Relaxed point defects in Mg5ZnN4 (Pmmn)

Each is one defect in a periodic cell, named by the atoms that it adds and removes. Nearby atoms may have rearranged, and its site needn't be the most stable one. Unless it was free, the lattice is the bulk crystal's, which may come from another functional.

Li in place of one Mg atom (LiMg39N32Zn8, charge +2, atomic moments summing to 0.7 μB), loosely relaxed in r2SCAN:
80
Lattice="0 0 10.2688 -6.7042 -7.0534 5.1344 6.7042 -7.0534 5.1344" pbc="T T T"
Mg 0.111 -0.401 1.237
N 0.021 -1.736 2.82
Mg -3.393 -3.871 3.831
Mg 0.045 -3.879 3.82
Mg 3.306 -3.878 3.818
Zn 1.678 -1.796 4.039
N -1.709 -3.514 5.132
N 1.677 -7.03 5.153
N 1.677 -3.551 5.154
Zn -1.499 -5.29 5.965
Zn 4.852 -5.29 5.958
Mg 1.677 -5.291 6.283
Mg -3.464 -7.458 6.371
Mg -0.021 -7.445 6.422
Mg 3.381 -7.445 6.42
Mg -0.021 -3.137 6.424
Mg -0.022 -0.344 6.469
N -0.08 -5.291 7.411
N 3.44 -5.292 7.408
N -4.321 -5.288 7.739
N -3.37 -8.792 7.952
N -0.019 -8.806 7.953
N 3.376 -8.804 7.955
N -0.02 -1.775 7.953
Mg 0.04 -10.923 8.963
Mg -0.004 -6.708 8.965
Mg 3.36 -6.709 8.963
Mg -0.003 -3.872 8.963
Mg 3.359 -3.872 8.961
Mg -1.676 -8.804 9.114
Zn 1.678 -8.794 9.078
Mg 5.034 -8.804 9.117
Mg -3.46 -6.769 9.071
Mg -3.459 -3.809 9.073
Mg -1.677 -1.775 9.114
Zn 1.679 -1.785 9.077
N 1.675 -10.547 10.213
N -1.698 -7.053 10.24
N 5.057 -7.054 10.241
N -1.696 -3.525 10.24
N -1.645 -10.567 10.26
N 1.68 -7.029 10.254
N 1.68 -3.55 10.253
N -5.024 -7.11 10.387
Li 1.675 -12.343 11.005
Mg -5.025 -5.29 11.443
Zn -1.679 -5.288 11.418
Mg 1.678 -5.289 11.382
Mg 0.108 -10.175 11.502
Mg 3.24 -10.176 11.504
Mg -0.013 -7.392 11.538
Mg 3.378 -7.392 11.539
Mg -0.011 -3.185 11.54
Mg -3.325 -10.189 11.556
Mg -3.316 -7.395 11.604
N -3.341 -5.289 12.594
N 0.01 -5.29 12.577
N 3.349 -5.291 12.575
N 0.973 -12.343 12.871
N -3.327 -8.827 13.089
N 0.021 -8.842 13.086
N 3.335 -8.841 13.085
Mg -3.393 -6.709 14.098
Mg 0.044 -6.701 14.089
Mg 3.307 -6.702 14.088
Mg 0.11 -13.824 14.207
Mg 0.109 -10.862 14.207
Mg -1.669 -8.828 14.251
Zn 1.679 -8.785 14.304
N -5.028 -7.085 15.348
N -1.649 -10.58 15.375
N -1.71 -7.066 15.401
N 5.062 -7.066 15.395
N 1.679 -10.523 15.521
Zn -1.664 -12.343 16.553
Mg -3.327 -10.242 16.674
Mg -0.024 -10.236 16.736
Mg 3.387 -10.235 16.737
N -0.003 -12.343 17.73
Mg 0.04 -13.762 19.232

Li in place of one Mg atom (LiMg79N64Zn16, charge -1), relaxed in r2SCAN:
160
Lattice="-13.4084 0 0 0 -14.1068 0 -6.7042 -7.0534 10.2688" pbc="T T T"
N -11.724 -14.114 0.04
N -5.032 -14.098 0.019
N -11.728 -10.591 0.013
N -5.03 -10.591 0.012
N -11.73 -7.049 0.012
N -5.031 -7.04 0.009
N -11.73 -3.556 0.003
N -5.026 -3.535 0.023
N -1.683 -0.03 0.019
Mg -11.73 -12.347 1.14
Mg -5.032 -12.342 1.139
Mg -11.732 -5.302 1.141
Mg -5.025 -5.289 1.145
Zn -8.378 -12.34 1.157
Zn -1.676 -12.345 1.161
Zn -8.382 -5.285 1.163
Zn -1.673 -5.297 1.16
Mg -10.03 -14.457 1.305
Mg -6.721 -14.455 1.296
Mg -3.339 -14.452 1.309
Mg -13.425 -10.257 1.325
Mg -10.04 -10.232 1.291
Mg -6.72 -10.226 1.286
Mg -3.332 -10.234 1.293
Mg -13.423 -7.407 1.293
Mg -10.035 -7.405 1.293
Mg -6.72 -7.395 1.285
Mg -3.335 -7.404 1.293
Mg -13.423 -3.192 1.255
Mg -10.05 -3.172 1.289
Mg -6.721 -3.178 1.294
Mg -3.32 -3.172 1.293
Mg -13.427 -14.423 1.439
N -13.405 -12.328 2.276
N -10.056 -12.343 2.32
N -6.698 -12.339 2.323
N -3.369 -12.343 2.325
N -13.4 -5.319 2.314
N -10.065 -5.287 2.325
N -6.696 -5.288 2.326
N -3.356 -5.286 2.326
N -13.414 -15.997 2.796
N -10.064 -15.873 2.823
N -6.713 -15.872 2.819
N -3.334 -15.87 2.828
N -13.417 -8.806 2.814
N -10.055 -8.819 2.818
N -6.714 -8.814 2.815
N -3.345 -8.818 2.82
Mg -6.69 -13.756 3.849
Mg -10.077 -10.935 3.848
Mg -6.69 -10.928 3.849
Mg -13.391 -6.714 3.846
Mg -13.39 -3.865 3.817
Mg -10.103 -3.852 3.844
Mg -3.35 -3.855 3.848
Mg -10.104 -13.758 3.859
Mg -3.349 -13.751 3.868
Li -13.396 -13.709 3.893
Mg -13.406 -11.058 3.871
Mg -3.372 -10.932 3.85
Mg -10.086 -6.703 3.852
Mg -6.689 -6.706 3.854
Mg -3.362 -6.702 3.852
Mg -6.688 -3.873 3.854
Mg -8.389 -15.866 3.996
Zn -5.023 -15.863 3.981
Mg -15.036 -15.824 3.996
Zn -11.796 -15.799 3.979
Mg -15.071 -8.837 3.997
Zn -11.753 -8.845 3.977
Mg -8.385 -8.814 3.999
Zn -5.028 -8.814 3.982
N -15.081 -17.62 5.127
N -8.383 -17.62 5.128
N -8.374 -14.115 5.122
N -5.041 -14.092 5.15
N -15.087 -10.583 5.127
N -11.737 -10.61 5.147
N -8.384 -10.567 5.125
N -15.085 -7.077 5.129
N -8.383 -7.065 5.132
N -5.026 -17.642 5.154
N -15.133 -14.132 5.165
N -11.687 -14.119 5.189
N -5.03 -10.588 5.15
N -11.733 -7.055 5.156
N -5.027 -7.042 5.156
N -11.737 -3.541 5.153
Mg -13.423 -14.462 6.341
Zn -15.09 -12.374 6.286
Mg -11.725 -12.366 6.275
Zn -8.38 -12.345 6.29
Mg -5.029 -12.343 6.277
Zn -15.08 -5.289 6.288
Mg -11.734 -5.295 6.274
Zn -8.38 -5.286 6.302
Mg -5.027 -5.288 6.285
Mg -16.731 -17.279 6.422
Mg -13.42 -17.281 6.411
Mg -10.052 -17.281 6.42
Mg -6.722 -17.283 6.432
Mg -16.761 -14.469 6.433
Mg -10.024 -14.468 6.431
Mg -6.724 -14.457 6.424
Mg -16.736 -10.241 6.431
Mg -13.427 -10.247 6.431
Mg -10.049 -10.24 6.429
Mg -6.723 -10.227 6.424
Mg -16.738 -7.403 6.436
Mg -13.425 -7.411 6.429
Mg -10.041 -7.403 6.437
Mg -6.722 -7.392 6.449
N -13.4 -12.321 7.45
N -6.698 -12.351 7.455
N -16.775 -12.34 7.466
N -10.054 -12.339 7.463
N -16.764 -5.296 7.461
N -13.401 -5.297 7.459
N -10.063 -5.297 7.463
N -6.696 -5.306 7.478
N -13.419 -15.862 7.935
N -16.763 -15.88 7.958
N -10.048 -15.88 7.957
N -6.714 -15.869 7.952
N -16.757 -8.823 7.955
N -13.417 -8.822 7.956
N -10.047 -8.824 7.958
N -6.711 -8.825 7.959
Mg -13.391 -13.766 8.943
Mg -16.781 -17.982 8.979
Mg -13.393 -17.984 8.974
Mg -10.07 -17.981 8.982
Mg -6.69 -17.99 8.995
Mg -16.782 -13.759 8.983
Mg -10.075 -13.759 8.983
Mg -6.688 -13.765 8.983
Mg -16.778 -10.935 8.985
Mg -13.391 -10.932 8.987
Mg -10.076 -10.934 8.985
Mg -6.688 -10.935 8.967
Mg -16.784 -6.71 8.989
Mg -13.392 -6.705 8.982
Mg -10.068 -6.709 8.993
Mg -6.69 -6.717 9.04
Zn -18.441 -15.878 9.123
Mg -15.086 -15.868 9.124
Zn -11.738 -15.872 9.102
Mg -8.38 -15.874 9.137
Zn -18.438 -8.822 9.132
Mg -15.087 -8.817 9.134
Zn -11.732 -8.82 9.118
Mg -8.377 -8.823 9.146
N -8.384 -10.587 10.246
N -15.083 -17.62 10.255
N -8.385 -17.618 10.259
N -15.082 -14.116 10.254
N -8.384 -14.123 10.258
N -15.086 -10.567 10.263
N -15.081 -7.065 10.262
